Relaxed structures from a DFT study of an ordered monolayer of the thiol C11H24OS (R-SH → RS* + H*, R = 11-hydroxyundecyl, H* on a surface anion) on bare α-Al2O3(0001)

They can include metastable forms, forms that only their symmetry keeps from distorting, and reference structures, such as a clean host or a free molecule. Many lattices were held, and may come from another functional. Learned potentials proposed many of the starting structures, and made any amorphous part.

A free molecule (11 C, 24 H, 1 O and 1 S atoms), relaxed in rev-vdW-DF2:
37
pbc="F F F"
S 0.42 -0.212 -7.935
C -0.505 -0.026 -6.371
C 0.354 -0.121 -5.115
C -0.473 -0.014 -3.831
C 0.378 -0.099 -2.563
C -0.437 0.007 -1.274
C 0.416 -0.077 -0.009
C -0.396 0.028 1.282
C 0.46 -0.055 2.546
C -0.351 0.05 3.838
C 0.513 -0.035 5.096
C -0.302 0.071 6.371
O 0.601 -0.023 7.485
H 1.213 0.871 -7.774
H -1.071 0.918 -6.395
H -1.244 -0.845 -6.397
H 0.912 -1.073 -5.128
H 1.112 0.683 -5.132
H -1.233 -0.818 -3.816
H -1.035 0.939 -3.831
H 1.139 0.704 -2.581
H 0.94 -1.052 -2.564
H -1.198 -0.797 -1.256
H -0.999 0.96 -1.274
H 1.177 0.726 -0.028
H 0.978 -1.03 -0.01
H -0.958 0.981 1.283
H -1.156 -0.775 1.302
H 1.22 0.749 2.527
H 1.023 -1.007 2.545
H -1.111 -0.755 3.855
H -0.914 1.002 3.837
H 1.268 0.771 5.091
H 1.068 -0.989 5.111
H -0.847 1.036 6.393
H -1.053 -0.742 6.409
H 0.09 0.046 8.311

A free molecule (11 C, 24 H, 1 O and 1 S atoms), relaxed in rev-vdW-DF2:
37
pbc="F F F"
S -0.495 0.249 -7.909
C 0.463 0.117 -6.36
C -0.384 0.133 -5.092
C 0.464 0.071 -3.819
C -0.376 0.083 -2.541
C 0.459 0.02 -1.263
C -0.385 0.032 0.012
C 0.443 -0.035 1.295
C -0.409 -0.021 2.564
C 0.411 -0.092 3.853
C -0.453 -0.081 5.115
C 0.371 -0.143 6.395
O -0.433 -0.186 7.582
H -1.195 -0.898 -7.755
H 1.099 -0.781 -6.402
H 1.136 0.99 -6.386
H -1.083 -0.724 -5.111
H -1.01 1.042 -5.085
H 1.166 0.926 -3.803
H 1.09 -0.84 -3.836
H -1.002 0.995 -2.524
H -1.08 -0.771 -2.559
H 1.084 -0.893 -1.279
H 1.164 0.873 -1.243
H -1.009 0.947 0.028
H -1.091 -0.819 -0.011
H 1.15 0.815 1.319
H 1.065 -0.951 1.282
H -1.118 -0.87 2.537
H -1.03 0.895 2.578
H 1.031 -1.008 3.84
H 1.119 0.758 3.882
H -1.154 -0.934 5.103
H -1.071 0.838 5.128
H 0.968 -1.068 6.421
H 1.08 0.709 6.434
H -0.983 0.618 7.609

A free molecule (11 C, 24 H, 1 O and 1 S atoms), relaxed in rev-vdW-DF2:
37
pbc="F F F"
S -0.696 -0.002 -7.819
C 0.393 -0.005 -6.346
C -0.47 0 -5.088
C 0.37 -0.001 -3.809
C -0.475 -0.002 -2.535
C 0.362 0.004 -1.256
C -0.475 0.001 0.022
C 0.365 0.002 1.299
C -0.472 0.003 2.578
C 0.371 0 3.854
C -0.472 0.003 5.13
C 0.376 0.001 6.388
O -0.508 0.002 7.521
H 0.283 -0.012 -8.75
H 1.038 0.886 -6.371
H 1.032 -0.902 -6.369
H -1.129 0.887 -5.098
H -1.134 -0.884 -5.095
H 1.034 0.884 -3.807
H 1.034 -0.885 -3.807
H -1.136 -0.888 -2.535
H -1.143 0.88 -2.538
H 1.033 -0.877 -1.255
H 1.024 0.891 -1.257
H -1.144 0.882 0.023
H -1.138 -0.885 0.022
H 1.031 -0.882 1.298
H 1.03 0.887 1.297
H -1.139 -0.88 2.581
H -1.136 0.888 2.582
H 1.034 -0.886 3.85
H 1.038 0.883 3.85
H -1.129 0.89 5.149
H -1.133 -0.882 5.149
H 1.031 0.895 6.404
H 1.027 -0.896 6.404
H 0.025 0.002 8.335

A free molecule (11 C, 24 H, 1 O and 1 S atoms), relaxed in rev-vdW-DF2:
37
pbc="F F F"
S 0.76 -0.023 -7.791
C -0.348 0.035 -6.333
C 0.496 -0.02 -5.064
C -0.362 0.021 -3.798
C 0.464 -0.035 -2.512
C -0.388 0.005 -1.244
C 0.435 -0.046 0.043
C -0.416 -0.004 1.312
C 0.411 -0.061 2.597
C -0.436 -0.014 3.869
C 0.402 -0.07 5.148
C -0.446 -0.013 6.412
O 0.328 -0.108 7.617
H -0.203 0.035 -8.736
H -0.936 0.966 -6.362
H -1.042 -0.819 -6.371
H 1.103 -0.943 -5.068
H 1.207 0.826 -5.058
H -1.076 -0.824 -3.811
H -0.974 0.943 -3.8
H 1.179 0.81 -2.499
H 1.079 -0.955 -2.512
H -1.101 -0.842 -1.256
H -1.004 0.924 -1.247
H 1.049 -0.966 0.047
H 1.15 0.799 0.054
H -1.134 -0.846 1.299
H -1.027 0.918 1.311
H 1.02 -0.985 2.599
H 1.13 0.78 2.607
H -1.153 -0.857 3.862
H -1.045 0.909 3.867
H 1.117 0.775 5.154
H 1.006 -0.995 5.166
H -1.137 -0.869 6.448
H -1.062 0.909 6.417
H 0.957 0.636 7.637

A slab (8 Al, 11 C, 24 H, 13 O and 1 S atoms), relaxed in rev-vdW-DF2 with the first 5 atoms held:
57
Lattice="4.4914 -1.5559 0 -0.8983 4.6676 0 0 0 42" pbc="T T F"
Al 0.001 0 1
O 2.917 -0.966 1.137
O 1.299 1.069 1.137
O 3.871 1.453 1.137
Al 0.899 2.593 2.002
Al 2.698 0.518 2.299
O -0.214 1.62 3.288
O 2.294 2.11 3.305
O 0.62 4.046 3.309
Al 4.489 -1.552 4.181
Al 0.906 2.595 4.639
O 3.135 -1.068 5.51
O 1.086 0.961 5.515
O 3.861 1.623 5.487
Al 2.651 0.513 6.436
Al -0.858 4.585 6.783
O 1.592 -0.511 7.576
O 2.495 1.943 7.638
O 4.202 -0.091 7.891
Al 1.058 2.631 8.354
H 3.671 -0.32 8.718
S 1.408 3.393 10.406
H 3.101 1.688 10.793
C 2.251 2.076 11.374
H 1.541 1.249 11.522
H 4.4 -1.276 12.542
C 2.735 2.614 12.714
H -0.34 2.573 13.05
H 1.902 3.109 13.245
C 3.314 1.501 13.587
H 2.548 0.715 13.725
H 0.078 4.319 14.817
C 3.792 1.987 14.954
H 0.692 1.928 15.315
H 2.956 2.489 15.478
C -0.146 2.428 15.837
H 3.569 0.094 15.97
H 1.104 3.69 17.071
C 0.327 2.912 17.207
H 1.704 1.283 17.561
H -0.512 3.413 17.727
C 0.881 1.799 18.093
H 0.096 1.032 18.246
H 2.16 3.06 19.299
C 1.386 2.284 19.452
H 2.776 0.662 19.754
H 0.563 2.783 19.998
C 1.964 1.164 20.314
H 1.188 0.392 20.475
H 3.29 2.399 21.499
C 2.498 1.646 21.662
H 3.831 -0.035 21.904
H 1.699 2.15 22.235
C 3.082 0.526 22.499
H 2.292 -0.185 22.808
O 3.712 1.114 23.655
H 4.052 0.394 24.218

A slab (8 Al, 11 C, 24 H, 13 O and 1 S atoms), relaxed in rev-vdW-DF2 with the first 5 atoms held:
57
Lattice="4.4914 -1.5559 0 -0.8983 4.6676 0 0 0 42" pbc="T T F"
Al 0.001 0 1
O 2.917 -0.966 1.137
O 1.299 1.069 1.137
O 3.871 1.453 1.137
Al 0.899 2.593 2.002
Al 2.697 0.518 2.299
O -0.214 1.618 3.287
O 2.295 2.11 3.304
O 0.619 4.046 3.308
Al 4.488 -1.553 4.181
Al 0.906 2.592 4.638
O 3.134 -1.071 5.51
O 1.086 0.96 5.517
O 3.864 1.622 5.489
Al 2.654 0.511 6.435
Al -0.854 4.582 6.782
O 1.597 -0.51 7.576
O 2.496 1.942 7.637
O 4.201 -0.09 7.885
Al 1.059 2.63 8.352
H 3.666 -0.31 8.709
S 1.358 3.387 10.409
H 2.959 1.612 10.865
C 2.113 2.044 11.42
H 1.351 1.26 11.55
H 4.282 -1.353 12.62
C 2.584 2.566 12.773
H 1.943 -0.627 13.123
H 3.051 1.718 13.309
C 1.481 3.167 13.64
H 0.657 2.432 13.74
H 3.725 -0.398 14.926
C 1.96 3.588 15.029
H 1.407 0.495 15.297
H 2.336 2.704 15.578
C 1.776 -0.389 15.853
H 0.006 3.603 15.952
H 3.115 0.717 17.143
C 2.239 0.047 17.242
H 0.79 1.631 17.472
H 2.599 -0.835 17.806
C 1.152 0.755 18.044
H 0.278 0.083 18.146
H 2.482 1.88 19.324
C 1.607 1.209 19.429
H 0.153 2.791 19.632
H 1.967 0.337 20.007
C 0.521 1.93 20.222
H 4.143 -0.299 20.345
H 1.854 3.105 21.458
C 0.999 2.417 21.59
H -0.503 3.966 21.766
H 1.368 1.563 22.188
C -0.079 3.149 22.372
H 3.584 0.905 22.631
O 0.43 3.792 23.556
H 0.814 3.103 24.13

A slab (8 Al, 11 C, 24 H, 13 O and 1 S atoms), relaxed in rev-vdW-DF2 with the first 5 atoms held:
57
Lattice="4.4914 -1.5559 0 -0.8983 4.6676 0 0 0 42" pbc="T T F"
Al 0.001 0 1
O 2.917 -0.966 1.137
O 1.299 1.069 1.137
O 3.871 1.453 1.137
Al 0.899 2.593 2.002
Al 2.695 0.521 2.299
O -0.22 1.624 3.307
O 2.299 2.118 3.288
O 0.619 4.045 3.305
Al 3.593 3.107 4.181
Al 0.894 2.601 4.639
O 1.151 0.982 5.489
O 3.849 1.691 5.508
O 2.219 3.574 5.52
Al 2.72 0.489 6.44
Al 0.048 0.083 6.779
O 1.551 -0.375 7.621
O 4.134 0.077 7.601
O 2.462 2.102 7.87
Al 0.791 2.717 8.365
H 2.913 1.732 8.68
S 0.298 3.147 10.471
H 1.435 1.072 11.025
H 4.191 -0.572 11.412
C 0.593 1.627 11.464
C 0.935 2.017 12.898
H 1.753 2.761 12.877
H 2.21 0.31 13.222
H 0.07 2.519 13.37
C 1.376 0.821 13.739
H 0.556 0.079 13.797
C 1.819 1.216 15.147
H 2.615 1.982 15.074
H 3.162 -0.451 15.429
H 0.98 1.704 15.679
C 2.335 0.043 15.975
H 0.641 3.946 16.067
H 3.606 1.22 17.267
C 2.819 0.447 17.366
H 4.184 -1.206 17.625
H 1.992 0.932 17.919
C 3.365 -0.717 18.187
H 1.68 3.18 18.3
H 0.165 2.03 19.447
C 3.874 -0.3 19.566
H -0.143 4.275 19.805
H 3.057 0.185 20.132
C 4.441 -1.458 20.383
H 2.759 2.441 20.519
H 1.283 1.293 21.598
C 0.49 0.536 21.744
H 0.917 3.509 21.927
H 4.186 -0.532 22.336
C 0.18 4.059 22.544
H -0.61 3.344 22.845
O 1.726 -0.05 23.706
H 1.146 3.881 24.26

A slab (24 Al, 22 C, 48 H, 38 O and 2 S atoms), relaxed in rev-vdW-DF2 with the first 15 atoms held:
134
Lattice="2.6948 7.7793 0 -5.3896 6.2234 0 0 0 42" pbc="T T F"
Al -0.897 4.668 1
Al -5.389 6.224 1
Al -1.796 9.335 1
O -0.621 3.009 1.137
O -2.472 5.258 1.137
O 0.401 5.737 1.137
O -4.091 7.293 1.137
O -1.519 7.677 1.137
O 1.121 8.369 1.137
O -3.37 9.925 1.137
O -0.498 10.404 1.137
O -2.417 12.344 1.137
Al 0.899 2.594 2.002
Al -3.592 4.149 2.002
Al 0.001 7.261 2.002
Al -2.69 6.739 2.301
Al 0.895 9.854 2.3
Al -3.589 11.412 2.301
O -0.203 1.608 3.299
O -2.177 3.663 3.322
O 0.603 4.038 3.298
O -3.879 5.619 3.327
O -1.117 6.299 3.277
O 1.398 6.776 3.289
O -3.092 8.344 3.304
O -0.272 8.719 3.299
O -2.018 10.947 3.313
Al -0.901 4.715 4.205
Al 2.662 7.758 4.205
Al -1.774 9.323 4.214
Al -4.487 8.811 4.512
Al -3.573 4.158 4.666
Al 0.002 7.27 4.663
O -2.248 5.143 5.493
O 0.221 5.616 5.459
O -1.52 7.888 5.484
O 1.344 8.269 5.499
O -0.721 10.295 5.523
O -2.416 12.552 5.5
O -0.515 3.124 5.603
O -3.25 9.793 5.586
O -4.271 7.308 5.663
Al 1.741 5.251 6.49
Al 0.843 9.836 6.5
Al -2.612 6.704 6.634
Al -1.695 9.268 6.849
Al -0.88 4.677 6.864
Al -2.663 13.893 6.851
Al -4.401 8.819 7.081
O -2.026 3.528 7.606
O 0.694 4.216 7.642
O -0.182 8.838 7.647
O -0.322 1.521 7.737
O -3.823 5.721 7.651
O -1.214 6.197 7.696
O 1.546 6.651 7.674
O -2.882 8.239 7.682
O -2.106 10.874 7.806
Al 0.023 7.239 8.411
Al -3.389 4.225 8.462
H -2.691 10.64 8.566
H -0.628 1.556 8.674
H -1.631 2.3 10.042
H -0.805 3.899 10.116
C -1.525 3.234 10.619
S -3.186 4.059 10.644
H 1.179 5.439 10.553
S 0.087 7.641 10.572
H 0.353 1.378 11.277
C 0.759 6.101 11.332
H -4.322 9.208 11.503
H -0.088 5.574 11.8
H -2.735 13.196 11.854
C 0.365 2.256 11.953
C -1.039 2.868 12.013
C 1.824 6.452 12.363
H -2.654 10.714 12.385
H -1.745 2.147 12.465
H -1.032 3.763 12.664
H -2.976 6.655 12.666
H -2.398 8.309 12.869
H 1.398 7.175 13.084
C -3.013 11.465 13.113
C -3.06 7.545 13.32
C -4.502 8.057 13.326
H -3.796 4.614 13.422
H 0.221 1.056 13.747
H 1.57 4.76 13.698
H 0.818 2.696 14.017
H -0.852 9.948 13.968
C -1.856 11.858 14.028
H -0.902 5.918 14.251
H -0.48 7.632 14.388
C -2.575 7.219 14.733
C -1.173 10.686 14.728
C -1.099 6.835 14.843
H -2.213 12.583 14.784
H -1.97 3.909 14.875
H -3.195 6.407 15.158
H -2.753 8.101 15.376
H -1.896 10.157 15.38
C -2.66 3.358 15.544
H 1.108 9.262 15.476
H 1.048 5.364 15.903
H 1.422 7.089 16.029
C -1.884 2.236 16.231
H -0.02 3.31 16.187
H -2.986 4.092 16.307
C -0.672 6.62 16.297
C 0.808 6.283 16.473
H -1.28 5.806 16.735
C -0.639 2.771 16.932
H -4.886 7.149 16.923
H -0.908 7.526 16.884
H 0.16 9.495 16.96
H -3.29 8.992 17.301
H -2.474 11.089 17.393
C 0.24 1.733 17.633
H -0.945 3.533 17.675
H -2.059 12.763 17.829
C 1.206 6.08 17.939
C -2.718 11.912 18.082
C -3.877 8.619 18.161
H 0.581 5.283 18.378
H -0.328 1.263 18.459
H -2.67 6.836 18.485
H 0.992 6.999 18.516
H -4.158 9.505 18.756
C -2.959 7.76 19.016
O -1.735 8.444 19.325
O -2.376 11.399 19.391
H -1.946 9.387 19.506
H -3.482 7.457 19.948
H -2.577 12.082 20.057

A slab (24 Al, 22 C, 48 H, 38 O and 2 S atoms), relaxed in rev-vdW-DF2 with the first 15 atoms held:
134
Lattice="1.7966 12.4468 0 -4.4914 1.5559 0 0 0 42" pbc="T T F"
Al -4.49 1.556 1
Al -0.897 4.668 1
Al -1.796 9.335 1
O -1.574 0.59 1.137
O -3.192 2.625 1.137
O -0.621 3.009 1.137
O -2.472 5.258 1.137
O 0.401 5.737 1.137
O -1.519 7.677 1.137
O 1.121 8.369 1.137
O -0.498 10.404 1.137
O -2.417 12.344 1.137
Al -3.592 4.149 2.002
Al 0.001 7.261 2.002
Al -0.897 11.929 2.002
Al -1.798 2.072 2.304
Al -2.692 6.746 2.295
Al 0.9 9.855 2.302
O -0.22 1.625 3.306
O -2.192 3.673 3.308
O -3.875 5.601 3.309
O -1.117 6.283 3.295
O -3.091 8.326 3.293
O -0.282 8.71 3.289
O -2.007 10.961 3.301
O 0.501 11.455 3.293
O -1.18 13.387 3.314
Al -0.899 4.675 4.188
Al -1.789 9.33 4.19
Al 1.787 12.445 4.189
Al -3.592 4.156 4.615
Al 0.01 7.267 4.623
Al -0.906 11.922 4.653
O -3.374 2.551 5.52
O -0.613 3.215 5.533
O -2.294 5.171 5.541
O 0.19 5.637 5.511
O -1.499 7.881 5.491
O -3.154 9.801 5.452
O -0.64 10.292 5.503
O -2.455 12.564 5.509
O 0.401 12.91 5.54
Al -2.712 6.824 6.444
Al 0.927 9.76 6.429
Al -1.814 2.057 6.531
Al -0.866 4.668 6.784
Al -1.733 9.343 6.819
Al 1.786 12.444 6.777
O -2.987 1.133 7.623
O -2.905 8.245 7.622
O -2.155 10.913 7.596
O -0.416 1.516 7.688
O -1.989 3.596 7.71
O -3.817 5.832 7.684
O -1.221 6.256 7.741
O -0.206 8.908 7.659
Al -3.599 4.142 7.806
O 0.631 11.393 7.899
Al 0.185 7.373 8.402
Al -1.039 12.018 8.367
H -1.728 6.143 8.582
H 1.099 11.011 8.707
H -3.772 2.117 9.77
S -1.82 12.235 10.441
S -0.091 6.9 10.554
H -0.455 9.317 10.558
C -3.708 1.606 10.744
H -1.633 2.145 11.032
H -2.964 4.281 11.112
H -0.186 0.188 11.254
C -0.492 8.529 11.329
C -2.586 2.187 11.592
H -1.531 8.473 11.69
C -2.898 3.629 12.01
H -2.975 10.349 12.05
H 0.176 10.968 12.193
C 0.491 8.85 12.45
H -2.453 1.568 12.499
H -3.901 3.655 12.479
H -0.894 4.31 12.486
H -2.401 6.303 12.691
C -1.879 4.222 12.984
C 0.254 10.245 13.027
H 0.417 8.083 13.242
C -2.292 5.59 13.531
H -0.727 10.279 13.54
H -2.166 12.233 13.457
H -0.774 0.372 13.667
H -1.744 3.518 13.83
H -3.293 5.51 13.999
C 1.353 10.707 13.983
H -0.298 6.212 14.081
H -1.822 8.229 14.268
C 1.102 12.115 14.521
C -1.298 6.148 14.551
H 1.441 9.997 14.829
H -3.133 1.743 14.977
H 0.115 12.142 15.022
C -1.691 7.518 15.107
H -0.055 2.273 15.197
H -1.192 5.43 15.389
C -4.116 1.729 15.487
H -2.682 7.446 15.596
H 0.322 8.129 15.611
H -1.159 10.168 15.791
C 0.065 1.563 16.039
C -0.671 8.081 16.099
H -2.221 13.468 16.332
H -2.389 3.703 16.474
H -0.913 1.536 16.557
C -1.035 9.466 16.638
H 0.577 4.164 16.706
C -3.364 3.653 16.997
H -0.559 7.385 16.951
H -2.02 9.415 17.14
H 0.991 10.078 17.113
H -0.522 12.088 17.285
C -3.713 5.034 17.553
C 0.008 10.016 17.613
H -3.232 2.937 17.831
H -1.672 5.684 17.871
H -3.207 7.677 18.047
H -0.17 3.411 18.121
C -0.358 11.394 18.134
C -2.62 5.634 18.436
H 0.122 9.322 18.465
H -1.299 11.354 18.715
C -2.972 7.031 18.916
O 0.726 11.871 18.96
H -2.433 4.985 19.311
H 0.452 12.716 19.36
H 0.623 5.452 19.564
O -1.841 7.56 19.637
H -2.098 8.419 20.02

A slab (24 Al, 22 C, 48 H, 38 O and 2 S atoms), relaxed in rev-vdW-DF2 with the first 15 atoms held:
134
Lattice="2.6948 7.7793 0 -5.3896 6.2234 0 0 0 42" pbc="T T F"
Al -0.897 4.668 1
Al -5.389 6.224 1
Al -1.796 9.335 1
O -0.621 3.009 1.137
O -2.472 5.258 1.137
O 0.401 5.737 1.137
O -4.091 7.293 1.137
O -1.519 7.677 1.137
O 1.121 8.369 1.137
O -3.37 9.925 1.137
O -0.498 10.404 1.137
O -2.417 12.344 1.137
Al 0.899 2.594 2.002
Al -3.592 4.149 2.002
Al 0.001 7.261 2.002
Al -1.796 2.075 2.3
Al 1.798 5.194 2.299
Al -2.693 6.736 2.301
O -0.202 1.613 3.301
O -2.182 3.659 3.311
O 0.614 4.041 3.304
O -3.891 5.615 3.325
O -1.119 6.298 3.284
O 1.398 6.778 3.29
O -3.086 8.355 3.301
O -0.273 8.715 3.292
O -2.029 10.946 3.322
Al -0.899 4.696 4.204
Al 2.656 7.765 4.234
Al -1.758 9.322 4.187
Al -4.485 8.815 4.518
Al -0.001 7.273 4.663
Al -0.907 11.93 4.662
O -2.264 5.139 5.455
O 0.209 5.627 5.466
O -1.556 7.903 5.485
O 1.313 8.269 5.496
O -0.726 10.296 5.515
O -2.428 12.564 5.528
O -0.52 3.162 5.59
O -4.236 7.306 5.607
O -3.271 9.769 5.674
Al 1.72 5.287 6.52
Al -2.652 6.655 6.472
Al 0.87 9.823 6.614
Al -1.718 9.338 6.792
Al -0.907 4.713 6.867
Al 2.671 7.75 6.921
Al 0.824 2.625 7.105
O -2.076 3.59 7.594
O -3.828 5.784 7.64
O -1.272 6.272 7.622
O -0.389 1.541 7.682
O 0.654 4.262 7.672
O 1.511 6.674 7.718
O -2.953 8.281 7.749
O -0.285 8.868 7.673
O -2.15 10.912 7.788
Al -0.016 7.274 8.406
Al -3.434 4.272 8.451
H -2.713 10.726 8.576
H -2.792 7.913 8.651
H 0.79 9.937 9.987
H -1.013 3.685 10.162
H 0.402 5.263 10.543
S -0.478 7.557 10.543
C -1.785 3.048 10.618
S -3.386 4.004 10.626
H -0.031 1.082 11.314
C 0.107 5.985 11.323
H 0.744 2.657 11.544
H 2.088 6.75 11.69
H -0.753 5.559 11.864
C 0.008 1.959 11.988
C -1.369 2.633 12.02
H -3.204 10.526 12.187
C 1.275 6.266 12.261
H 0.575 9.716 12.435
H -1.337 3.513 12.69
H -3.394 6.326 12.722
H 0.951 7.001 13.022
H -2.781 7.964 12.956
C -3.562 11.242 12.952
H -1.638 12.134 13.311
C 0.496 1.532 13.372
C -3.466 7.208 13.386
H 1.023 4.508 13.515
H -0.196 0.774 13.788
H -1.405 9.669 13.758
C -2.403 11.583 13.887
H 0.438 2.4 14.059
H -1.361 5.526 14.28
H -0.901 7.223 14.478
C -1.741 10.373 14.544
H -2.759 12.278 14.672
H -2.525 3.556 14.78
C -3.004 6.846 14.798
C -1.539 6.425 14.904
H -3.647 6.041 15.201
H -2.483 9.82 15.153
H 0.523 8.899 15.311
C -0.549 10.776 15.409
H -3.165 7.719 15.461
H 0.607 4.919 15.89
H 0.974 6.636 16.109
C 0.187 9.618 16.083
H -0.662 2.938 16.198
H -0.886 11.49 16.186
C -1.118 6.147 16.347
C 0.362 5.806 16.508
H -1.725 5.312 16.746
H -0.123 0.517 16.759
H -0.502 9.067 16.751
C -1.3 2.335 16.875
H -1.357 7.023 16.978
H -3.997 8.611 17.348
H -2.923 10.558 17.373
C -0.429 1.258 17.523
H -1.65 3.032 17.661
H -2.511 12.211 17.89
C 0.752 5.525 17.962
C -4.576 8.113 18.148
C -3.174 11.349 18.098
H -3.356 6.319 18.248
H 1.681 8.488 18.284
H 0.122 4.709 18.355
H 0.536 6.413 18.584
H 0.501 2.685 18.849
C -3.637 7.174 18.888
O -2.413 7.825 19.253
O -2.845 10.776 19.385
H -2.602 8.77 19.452
H -4.14 6.762 19.788
H -3.062 11.424 20.08

A slab (16 Al, 11 C, 24 H, 25 O and 1 S atoms), relaxed in rev-vdW-DF2 with the first 10 atoms held:
77
Lattice="2.6948 7.7793 0 -4.4914 1.5559 0 0 0 42" pbc="T T F"
Al -4.49 1.556 1
Al -0.897 4.668 1
O -1.574 0.59 1.137
O -3.192 2.625 1.137
O -0.621 3.009 1.137
O -2.472 5.258 1.137
O 0.401 5.737 1.137
O -1.519 7.677 1.137
Al -3.592 4.149 2.002
Al 0.001 7.261 2.002
Al -1.791 2.083 2.305
Al 1.794 5.179 2.301
O -0.24 1.611 3.324
O -2.214 3.669 3.281
O 0.595 4.07 3.31
O -1.097 6.286 3.295
O 1.435 6.787 3.324
O -0.269 8.703 3.305
Al -4.446 1.561 4.243
Al -0.946 4.648 4.222
Al 0.021 7.256 4.517
Al 0.867 2.612 4.673
O -3.401 2.528 5.491
O -0.645 3.271 5.508
O -2.288 5.176 5.451
O 0.253 5.766 5.602
O -1.435 7.856 5.569
O 1.234 8.191 5.663
Al -2.703 6.643 6.506
Al -1.791 2.196 6.669
Al 0.065 0.19 6.897
Al -0.924 4.668 6.922
Al -0.043 7.331 7.091
O -1.298 6.271 7.639
O -2.962 1.162 7.687
O -0.362 1.677 7.701
O -2.132 3.649 7.68
O 0.632 4.281 7.67
O 1.56 6.745 7.724
Al 0.888 2.709 8.472
H 1.7 6.409 8.634
H -2.271 2.313 10.022
S -3.463 4.371 10.651
H 2.594 7.779 10.705
C -2.754 2.684 10.94
H -0.057 7.638 10.9
C -3.786 1.689 11.455
H -1.948 2.818 11.677
C -0.458 8.122 11.816
H -2.269 6.919 11.874
H -0.402 5.3 12.09
H -4.281 2.113 12.35
C -1.412 7.164 12.53
H 0.42 8.306 12.466
C -0.737 5.868 12.981
H -2.567 4.763 13.263
H -0.567 3.159 13.37
H -1.839 7.682 13.412
H 0.179 6.112 13.552
C -1.645 4.981 13.833
H -2.833 2.537 14.288
C -0.992 3.665 14.26
H -0.914 0.894 14.485
H -1.957 5.538 14.737
H -0.132 3.876 14.925
C -1.971 2.722 14.959
H -0.521 8.033 15.284
C -1.365 1.38 15.373
H 1.34 6.375 15.533
H -2.39 3.226 15.853
C 0.3 8.217 16
H -0.531 1.551 16.08
C 0.893 6.882 16.412
H -0.155 8.693 16.888
O -0.162 6.075 16.97
H 0.215 5.209 17.209
H 1.7 7.029 17.156

A slab (16 Al, 11 C, 24 H, 25 O and 1 S atoms), relaxed in rev-vdW-DF2 with the first 10 atoms held:
77
Lattice="2.6948 7.7793 0 -4.4914 1.5559 0 0 0 42" pbc="T T F"
Al -4.49 1.556 1
Al -0.897 4.668 1
O -1.574 0.59 1.137
O -3.192 2.625 1.137
O -0.621 3.009 1.137
O -2.472 5.258 1.137
O 0.401 5.737 1.137
O -1.519 7.677 1.137
Al -3.592 4.149 2.002
Al 0.001 7.261 2.002
Al -1.791 2.083 2.302
Al 1.794 5.18 2.3
O -0.239 1.612 3.324
O -2.213 3.669 3.279
O 0.596 4.07 3.31
O -1.096 6.286 3.295
O 1.436 6.788 3.324
O -0.269 8.704 3.306
Al -4.445 1.563 4.241
Al -0.947 4.646 4.216
Al 0.023 7.257 4.519
Al 0.868 2.612 4.674
O -3.397 2.528 5.491
O -0.646 3.272 5.506
O -2.285 5.175 5.451
O 0.257 5.769 5.605
O -1.435 7.856 5.572
O 1.237 8.191 5.663
Al -2.698 6.645 6.506
Al -1.789 2.194 6.674
Al -4.423 1.739 6.894
Al -0.92 4.666 6.912
Al -0.036 7.328 7.097
O -1.293 6.267 7.642
O -2.959 1.161 7.689
O -0.355 1.674 7.694
O -2.121 3.649 7.693
O 0.636 4.275 7.657
O 1.565 6.744 7.729
Al 0.889 2.705 8.465
H 1.705 6.423 8.647
H -0.389 4.825 9.978
H 1.954 5.694 10.505
S 0.92 2.852 10.653
H 0.142 7.416 10.756
C 0.158 4.521 10.883
C 1.182 5.571 11.298
H -0.601 4.405 11.672
C 0.538 6.913 11.664
H -0.338 0.323 11.771
H -2.198 1.951 11.985
H 1.746 5.19 12.171
H -0.344 6.715 12.304
C 1.487 7.853 12.408
C -1.878 1.368 12.87
H -0.049 2.466 13.171
H -2.066 4.049 13.294
H 1.892 7.315 13.288
H -2.804 1.124 13.426
C -0.971 2.243 13.737
C -1.627 3.553 14.181
H 0.206 4.701 14.184
H -1.733 6.316 14.364
H -0.63 1.667 14.624
H -2.475 3.342 14.861
C -0.65 4.511 14.863
H 0.553 6.994 15.181
C -1.28 5.847 15.261
H -1.374 8.615 15.358
H -0.219 4.028 15.761
C -0.28 6.819 15.89
H -2.115 5.665 15.963
H -1.903 1.386 16.259
C -0.904 8.16 16.258
H 0.166 6.372 16.797
O -2.671 1.295 16.856
H -1.701 8.025 17.007

A slab (16 Al, 11 C, 24 H, 25 O and 1 S atoms), relaxed in rev-vdW-DF2 with the first 10 atoms held:
77
Lattice="2.6948 7.7793 0 -4.4914 1.5559 0 0 0 42" pbc="T T F"
Al -4.49 1.556 1
Al -0.897 4.668 1
O -1.574 0.59 1.137
O -3.192 2.625 1.137
O -0.621 3.009 1.137
O -2.472 5.258 1.137
O 0.401 5.737 1.137
O -1.519 7.677 1.137
Al -3.592 4.149 2.002
Al 0.001 7.261 2.002
Al -1.795 2.076 2.302
Al 1.796 5.186 2.3
O -0.216 1.623 3.307
O -2.194 3.675 3.294
O 0.617 4.047 3.309
O -1.118 6.288 3.3
O 1.405 6.779 3.293
O -0.282 8.711 3.297
Al -0.904 4.668 4.187
Al -1.79 9.33 4.192
Al 0.897 2.604 4.649
Al 0.001 7.255 4.612
O -3.348 2.527 5.506
O -0.653 3.238 5.501
O -2.283 5.139 5.542
O 0.229 5.648 5.504
O -1.499 7.889 5.524
O 1.31 8.248 5.487
Al -1.773 2.039 6.424
Al -2.691 6.746 6.531
Al -4.465 1.592 6.805
Al -0.876 4.703 6.775
O -0.383 1.599 7.582
O 0.627 4.243 7.623
O -2.936 1.188 7.685
O -1.28 6.212 7.698
O 1.599 6.701 7.697
O -2.048 3.629 7.868
Al 0.019 7.295 7.907
Al 0.764 2.668 8.341
H -1.578 3.29 8.691
H 1.414 4.833 10.073
H -0.956 5.631 10.258
S 0.08 2.818 10.438
H 0.888 7.275 10.831
C 0.757 4.477 10.883
C -0.334 5.498 11.163
H -1.42 8.16 11.26
C 0.257 6.831 11.633
H 1.375 4.331 11.781
H -1.011 5.1 11.943
H -2.229 1.843 11.987
C -0.774 7.852 12.105
H 0.956 6.63 12.465
H -0.082 1.004 12.554
C -2.835 1.308 12.743
H -1.438 7.368 12.847
H -2.571 3.986 13.154
C -3.856 2.269 13.338
H -2.136 0.982 13.533
H -0.412 3.261 13.504
C -3.23 3.533 13.921
H 0.061 0.188 14.125
H 1.556 4.716 14.184
C 0.235 3.013 14.366
H -0.798 5.586 14.388
H -2.572 3.272 14.771
C 0.851 4.295 14.926
H 1.134 7.04 15.038
H -0.435 2.564 15.126
C -0.189 5.353 15.279
H -3.031 5.618 15.816
C 0.427 6.641 15.789
H -0.885 4.96 16.042
O -0.642 7.584 16.024
H -0.246 8.438 16.277
H 1 6.457 16.718
